Relaxed structures: C2/c Nb2O5(100) on R3m MoS2(0001)

2 cells of Nb2O5(100) on 6 of MoS2(0001), with [001] along [10-10]; the film is strained by −0.7% and −2.1% in the plane and +1.1% along its normal. The learned potential PET-MAD placed the film on the substrate, for up to three pairs of terminations. DFT then relaxed up to 6 Å on each side of the interface, with the rest of the substrate held and the rest of the film rigid, and the same atoms of each slab alone.

The strained slab of C2/c Nb2O5(100) alone (24 Nb and 60 O atoms), relaxed in r2SCAN+rVV10:
84
Lattice="0 5.5037 0 -9.5327 0 0 0 0 32" pbc="T T F"
O -8.57 2.316 7.163
O -3.734 2.273 7.179
O -4.211 5.025 7.179
O -8.904 5.067 7.16
O -6.193 1.957 7.925
O -1.749 4.713 7.925
Nb -7.69 0.679 8.005
Nb -2.933 0.691 7.997
Nb -5.017 3.442 7.999
Nb -0.259 3.43 8.007
O -1.422 1.951 8.181
O -6.522 4.703 8.18
O -3.53 0.799 9.789
O -8.3 0.871 9.79
O -9.18 3.623 9.791
O -4.417 3.55 9.789
O -6.069 0.006 11.112
O -1.304 0.009 11.121
O -6.641 2.76 11.121
O -1.875 2.756 11.112
Nb -7.597 1.275 11.512
Nb -2.83 1.273 11.506
Nb -5.115 4.026 11.508
Nb -0.347 4.028 11.514
O -9.096 2.179 12.353
O -4.327 2.173 12.352
O -8.382 4.933 12.354
O -3.619 4.926 12.353
O -6.715 1.15 13.445
O -1.949 1.15 13.445
O -5.996 3.902 13.439
O -1.23 3.902 13.439
Nb -5.205 2.047 14.277
Nb -0.438 2.047 14.277
Nb -7.504 4.8 14.28
Nb -2.738 4.8 14.28
O -9.05 0.542 14.666
O -4.283 0.542 14.666
O -8.425 3.293 14.662
O -3.659 3.293 14.662
O -5.872 2.492 16.01
O -1.106 2.492 16.01
O -6.838 5.237 16.015
O -2.071 5.237 16.015
O -8.421 1.688 17.361
O -3.655 1.688 17.361
O -9.055 4.441 17.36
O -4.289 4.441 17.36
Nb -7.507 0.177 17.748
Nb -2.741 0.177 17.748
Nb -5.202 2.93 17.743
Nb -0.436 2.93 17.743
O -5.997 1.079 18.583
O -1.231 1.079 18.583
O -6.714 3.824 18.582
O -1.947 3.824 18.582
O -8.379 0.044 19.672
O -3.613 0.044 19.672
O -9.098 2.796 19.677
O -4.332 2.796 19.677
Nb -5.118 0.933 20.506
Nb -0.351 0.933 20.506
Nb -7.589 3.682 20.505
Nb -2.822 3.682 20.505
O -6.645 2.204 20.914
O -1.879 2.204 20.914
O -6.066 4.958 20.91
O -1.3 4.958 20.91
O -9.197 1.367 22.241
O -4.43 1.367 22.241
O -8.283 4.124 22.238
O -3.516 4.124 22.238
O -6.523 0.254 24.002
O -1.756 0.254 24.002
Nb -5.02 1.491 24.024
Nb -0.254 1.491 24.024
O -6.191 3.003 24.003
O -1.424 3.003 24.003
Nb -7.699 4.244 24.023
Nb -2.933 4.244 24.023
O -8.554 2.679 24.864
O -3.788 2.679 24.864
O -8.924 5.429 24.869
O -4.158 5.429 24.869
